Relaxed structures: Fm-3m NbC(100) on Pm-3m TiIr3(100)

8 cells of NbC(100) on 5 of TiIr3(100), with [010] along [012]; the film is strained by −4.0% and −4.0% in the plane and +1.2% along its normal. The learned potential PET-MAD placed the film on the substrate, for up to three pairs of terminations. DFT then relaxed up to 6 Å on each side of the interface, with the rest of the substrate held and the rest of the film rigid, and the same atoms of each slab alone.

The interface (48 C, 45 Ir, 48 Nb and 15 Ti atoms), relaxed in r2SCAN+rVV10:
156
Lattice="3.8408 7.6816 0 -7.6816 3.8408 0 0 0 38.4" pbc="T T F"
Ir -3.838 1.923 7.589
Ir 0.002 1.923 7.589
Ir -5.755 3.839 7.589
Ir -1.914 3.839 7.589
Ir -3.838 5.763 7.589
Ir 0.002 5.763 7.589
Ir -5.755 7.68 7.589
Ir -1.914 7.68 7.589
Ir 1.926 7.68 7.589
Ir -3.838 9.604 7.589
Ir -1.92 1.919 9.394
Ti -7.679 3.843 9.416
Ti -3.838 3.843 9.416
Ti 0.002 3.843 9.416
Ir -5.761 5.76 9.394
Ir -1.92 5.76 9.394
Ir 1.921 5.76 9.394
Ti -3.838 7.684 9.416
Ti 0.002 7.684 9.416
Ir -1.92 9.601 9.394
Ir -3.839 1.92 11.339
Ir 0.002 1.92 11.339
Ir -5.761 3.841 11.34
Ir -1.92 3.841 11.34
Ir 1.921 3.841 11.34
Ir -3.839 5.761 11.339
Ir 0.002 5.761 11.339
Ir -1.92 7.682 11.34
Ir 1.921 7.682 11.34
Ir -3.839 9.602 11.339
Ti -3.837 3.842 13.218
Ti -0.002 3.841 13.218
Ir -5.76 5.761 13.224
Ti -3.84 7.685 13.218
Ti 0.001 7.682 13.196
Ti -3.839 11.52 13.218
Ir -1.917 1.909 13.256
Ir -1.922 5.772 13.256
Ir 1.91 5.759 13.256
Ir -1.908 9.604 13.256
Ir 0.033 1.942 15.175
Ir -1.919 3.841 15.155
Ir -5.782 3.873 15.176
Ir -3.872 5.739 15.176
Ir 0.01 5.779 15.227
Ir -5.738 7.65 15.176
Ir -1.901 7.673 15.227
Ir 1.903 7.691 15.227
Ir -3.839 9.602 15.155
Ir -0.008 9.584 15.227
Ti -3.876 3.715 16.961
Ti 0.037 3.967 16.961
Ti -3.714 7.646 16.961
Ti 3.716 7.718 16.962
Ir -1.83 2.028 17.096
Ir -2.009 5.653 17.095
Ir 2.029 5.672 17.095
Ti 0.001 7.682 17.081
Ir -2.027 9.692 17.096
Ir -5.76 5.761 17.269
C -1.919 3.841 18.337
C -3.84 9.603 18.337
C 0.979 4.825 18.948
C -0.982 0.978 18.957
C -4.817 2.858 18.952
C -2.856 6.704 18.95
C -5.76 5.762 19.297
Nb -0.043 2.826 19.441
Nb -6.664 3.796 19.441
Nb -3.794 4.857 19.441
Nb -4.856 7.728 19.441
C 0.001 7.682 19.358
Nb -2.946 1.955 19.486
Nb -0.892 5.728 19.487
Nb 1.955 6.788 19.486
Nb -1.953 8.575 19.487
C -2.874 1.924 21.647
C -0.002 2.878 21.616
C -6.716 3.838 21.617
C -3.836 4.805 21.616
Nb -5.76 5.762 21.642
C -0.964 5.759 21.647
C 1.925 6.717 21.648
C -4.803 7.686 21.616
C -1.922 8.648 21.647
Nb -0.951 0.957 21.697
Nb -4.795 2.889 21.7
Nb 0.958 4.794 21.702
Nb -2.887 6.726 21.701
Nb 0.002 7.682 21.685
Nb -1.919 3.842 21.779
Nb -3.84 9.603 21.779
C -0.957 0.959 23.943
Nb -2.888 1.92 23.888
C -4.798 2.883 23.943
Nb 0.001 2.872 23.883
Nb -6.711 3.841 23.883
Nb -3.839 4.811 23.884
C 0.96 4.8 23.943
C -5.76 5.762 23.929
Nb -0.95 5.763 23.889
C -2.881 6.724 23.943
Nb 1.92 6.731 23.889
Nb -4.809 7.683 23.882
Nb -1.917 8.634 23.888
C -1.919 3.841 23.957
C 0.001 7.682 23.973
C -3.839 9.603 23.957
Nb -0.959 0.961 26.23
C -2.879 1.921 26.23
Nb -4.8 2.881 26.23
C 0.002 2.881 26.23
C -6.72 3.841 26.23
Nb -1.919 3.841 26.23
C -3.839 4.802 26.23
Nb 0.962 4.801 26.23
Nb -5.76 5.762 26.23
C -0.959 5.762 26.23
Nb -2.879 6.722 26.23
C 1.922 6.722 26.23
C -4.799 7.682 26.23
Nb 0.001 7.682 26.23
C -1.919 8.642 26.23
Nb -3.839 9.602 26.23
Nb -2.882 1.921 28.447
Nb -0.001 2.881 28.447
Nb -6.723 3.841 28.447
Nb -3.842 4.801 28.447
Nb -0.962 5.762 28.447
Nb 1.919 6.722 28.447
Nb -4.802 7.682 28.447
Nb -1.922 8.642 28.447
C -0.961 0.96 28.514
C -4.802 2.88 28.514
C -1.921 3.84 28.514
C 0.959 4.801 28.514
C -5.762 5.761 28.514
C -2.882 6.721 28.514
C -0.001 7.681 28.514
C -3.842 9.602 28.514
Nb -0.958 0.962 30.619
Nb -4.799 2.883 30.619
Nb -1.918 3.843 30.619
Nb 0.962 4.803 30.619
Nb -5.759 5.763 30.619
Nb -2.878 6.724 30.619
Nb 0.002 7.684 30.619
Nb -3.839 9.604 30.619
C -2.878 1.922 30.879
C 0.002 2.882 30.879
C -6.719 3.842 30.879
C -3.839 4.802 30.879
C -0.958 5.763 30.879
C 1.923 6.723 30.879
C -4.799 7.683 30.879
C -1.918 8.643 30.879

The strained slab of Fm-3m NbC(100) alone (48 C and 48 Nb atoms), relaxed in r2SCAN+rVV10:
96
Lattice="3.8408 7.6816 0 -7.6816 3.8408 0 0 0 25.6" pbc="T T F"
C -0.957 0.963 6.999
C -4.797 2.884 6.999
C -1.917 3.844 6.999
C 0.964 4.804 6.999
C -5.758 5.764 6.999
C -2.877 6.724 6.999
C 0.004 7.685 6.999
C -3.837 9.605 6.999
Nb -2.877 1.923 7.231
Nb 0.004 2.884 7.231
Nb -6.718 3.844 7.231
Nb -3.837 4.804 7.231
Nb -0.957 5.764 7.231
Nb 1.924 6.724 7.231
Nb -4.797 7.685 7.231
Nb -1.917 8.645 7.231
C -2.877 1.923 9.335
C 0.004 2.884 9.335
C -6.718 3.844 9.335
C -3.837 4.804 9.335
C -0.957 5.764 9.335
C 1.924 6.724 9.335
C -4.797 7.685 9.335
C -1.917 8.645 9.335
Nb -0.957 0.963 9.413
Nb -4.797 2.884 9.413
Nb -1.917 3.844 9.413
Nb 0.964 4.804 9.413
Nb -5.758 5.764 9.413
Nb -2.877 6.724 9.413
Nb 0.004 7.685 9.413
Nb -3.837 9.605 9.413
Nb -2.877 1.923 11.594
Nb 0.004 2.884 11.594
Nb -6.718 3.844 11.594
Nb -3.837 4.804 11.594
Nb -0.957 5.764 11.594
Nb 1.924 6.724 11.594
Nb -4.797 7.685 11.594
Nb -1.917 8.645 11.594
C -0.957 0.963 11.675
C -4.797 2.884 11.675
C -1.917 3.844 11.675
C 0.964 4.804 11.675
C -5.758 5.764 11.675
C -2.877 6.724 11.675
C 0.004 7.685 11.675
C -3.837 9.605 11.675
Nb -0.957 0.963 13.943
C -2.877 1.923 13.943
Nb -4.797 2.884 13.943
C 0.004 2.883 13.943
C -6.718 3.844 13.943
Nb -1.917 3.844 13.943
C -3.837 4.804 13.943
Nb 0.964 4.804 13.943
Nb -5.757 5.764 13.943
C -0.956 5.764 13.943
Nb -2.877 6.724 13.943
C 1.924 6.724 13.943
C -4.797 7.684 13.943
Nb 0.004 7.684 13.943
C -1.917 8.645 13.943
Nb -3.837 9.605 13.943
C -0.959 0.962 16.227
Nb -2.88 1.923 16.16
C -4.8 2.883 16.227
Nb 0.001 2.883 16.16
Nb -6.721 3.844 16.16
C -1.919 3.843 16.227
Nb -3.84 4.804 16.16
C 0.961 4.803 16.227
C -5.76 5.763 16.227
Nb -0.959 5.764 16.16
C -2.879 6.723 16.227
Nb 1.921 6.724 16.16
Nb -4.8 7.684 16.16
C 0.001 7.684 16.227
Nb -1.92 8.645 16.16
C -3.84 9.604 16.227
Nb -0.956 0.965 18.332
Nb -4.797 2.885 18.332
Nb -1.916 3.845 18.332
Nb 0.965 4.806 18.332
Nb -5.757 5.766 18.332
Nb -2.876 6.726 18.332
Nb 0.004 7.686 18.332
Nb -3.836 9.607 18.332
C -2.876 1.924 18.592
C 0.005 2.884 18.592
C -6.717 3.845 18.592
C -3.836 4.805 18.592
C -0.956 5.765 18.592
C 1.925 6.725 18.592
C -4.797 7.685 18.592
C -1.916 8.646 18.592

The interface (48 C, 45 Ir, 48 Nb and 15 Ti atoms), relaxed in r2SCAN+rVV10:
156
Lattice="3.8408 7.6816 0 -7.6816 3.8408 0 0 0 38.4" pbc="T T F"
Ir -1.916 1.917 7.57
Ir -5.757 5.758 7.57
Ir -1.916 5.758 7.57
Ir 1.925 5.758 7.57
Ir -1.916 9.598 7.57
Ti -7.678 3.84 7.675
Ti -3.837 3.84 7.675
Ti 0.003 3.84 7.675
Ti -3.837 7.681 7.675
Ti 0.004 7.681 7.675
Ir 0.003 1.917 9.466
Ir -5.76 3.84 9.467
Ir -1.919 3.84 9.467
Ir -3.838 5.758 9.466
Ir 0.003 5.758 9.466
Ir -5.76 7.681 9.467
Ir -1.919 7.681 9.467
Ir 1.922 7.681 9.467
Ir -3.838 9.599 9.466
Ir 0.003 9.599 9.466
Ir -1.921 1.919 11.39
Ir -5.762 5.76 11.39
Ir -1.921 5.76 11.39
Ir 1.919 5.76 11.39
Ir -1.921 9.601 11.39
Ti -3.843 3.841 11.451
Ti -0.002 3.841 11.451
Ti -3.843 7.682 11.451
Ti -0.002 7.682 11.451
Ti 3.838 7.682 11.451
Ir -3.825 1.914 13.307
Ir 0.002 1.919 13.311
Ir -5.762 3.843 13.311
Ir 1.919 3.837 13.311
Ir -3.844 5.76 13.311
Ir -0.018 5.766 13.307
Ir -1.916 7.697 13.307
Ir 1.914 7.664 13.307
Ir -1.921 3.84 13.354
Ir -3.842 9.601 13.354
Ti 0.008 0.064 15.182
Ti -3.906 3.849 15.181
Ti 0.064 3.831 15.181
Ti -3.851 7.616 15.181
Ir -1.897 1.81 15.266
Ir 1.81 5.737 15.266
Ir -5.762 5.76 15.317
Ir -1.946 5.869 15.266
Ti -0.001 7.681 15.284
Ir -1.813 9.626 15.266
Ir -1.921 3.84 16.816
Ir -3.842 9.601 16.817
Ir -3.78 1.945 17.194
Ir -0.007 2.073 17.244
Ir -5.915 3.834 17.246
Ir -3.836 5.608 17.247
Ir -0.063 5.736 17.193
Ir 1.944 7.619 17.196
Ir -5.61 7.687 17.245
Ir -1.947 7.742 17.192
Nb -0.002 7.685 19.217
C -0.013 2.861 19.331
C -6.7 3.833 19.332
Nb -1.922 3.845 19.331
C -3.831 4.828 19.333
C -4.826 7.697 19.332
Nb -3.842 9.606 19.331
C -2.906 1.932 19.392
Nb -5.763 5.764 19.378
C -0.939 5.757 19.392
C 1.926 6.748 19.392
C -1.93 8.622 19.393
Nb -0.979 0.965 19.494
Nb -4.803 2.867 19.494
Nb 0.959 4.82 19.494
Nb -2.867 6.726 19.494
C -5.763 5.765 21.636
C -0.002 7.685 21.624
C -0.963 0.963 21.676
Nb -2.887 1.921 21.729
C -4.802 2.884 21.677
Nb -0.007 2.887 21.714
Nb -6.726 3.84 21.713
C -1.922 3.845 21.66
Nb -3.838 4.802 21.712
C 0.958 4.805 21.676
Nb -0.958 5.768 21.727
C -2.882 6.726 21.676
Nb 1.915 6.73 21.727
Nb -4.8 7.691 21.713
Nb -1.919 8.641 21.729
C -3.843 9.606 21.66
Nb -0.963 0.964 23.93
Nb -4.803 2.884 23.93
Nb -1.922 3.845 23.939
Nb 0.958 4.806 23.929
Nb -5.763 5.765 23.94
Nb -2.882 6.725 23.93
Nb -3.843 9.606 23.939
C -2.883 1.924 23.995
C -0.001 2.884 23.989
C -6.723 3.845 23.988
C -3.844 4.806 23.988
C -0.962 5.765 23.995
C 1.918 6.726 23.994
C -4.804 7.685 23.988
Nb -0.002 7.685 23.953
C -1.922 8.645 23.995
C -0.962 0.964 26.269
Nb -2.882 1.924 26.269
C -4.803 2.884 26.269
Nb -0.002 2.884 26.269
Nb -6.723 3.845 26.269
C -1.922 3.845 26.269
Nb -3.843 4.805 26.269
C 0.958 4.805 26.269
C -5.763 5.765 26.269
Nb -0.962 5.765 26.269
C -2.882 6.725 26.269
Nb 1.919 6.725 26.269
Nb -4.803 7.685 26.269
C -0.002 7.685 26.269
Nb -1.922 8.646 26.269
C -3.843 9.606 26.269
Nb -0.965 0.964 28.486
Nb -4.806 2.884 28.486
Nb -1.925 3.844 28.486
Nb 0.955 4.805 28.486
Nb -5.766 5.765 28.486
Nb -2.885 6.725 28.486
Nb -0.005 7.685 28.486
Nb -3.846 9.606 28.486
C -2.885 1.923 28.553
C -0.004 2.883 28.553
C -6.726 3.844 28.553
C -3.845 4.804 28.553
C -0.965 5.764 28.553
C 1.916 6.724 28.553
C -4.805 7.684 28.553
C -1.925 8.645 28.553
Nb -2.882 1.926 30.659
Nb -0.001 2.886 30.659
Nb -6.723 3.846 30.659
Nb -3.842 4.806 30.659
Nb -0.961 5.767 30.659
Nb 1.919 6.727 30.659
Nb -4.802 7.687 30.659
Nb -1.922 8.647 30.659
C -0.961 0.965 30.918
C -4.802 2.885 30.918
C -1.922 3.845 30.918
C 0.959 4.806 30.918
C -5.762 5.766 30.918
C -2.882 6.726 30.918
C -0.001 7.686 30.918
C -3.842 9.607 30.918
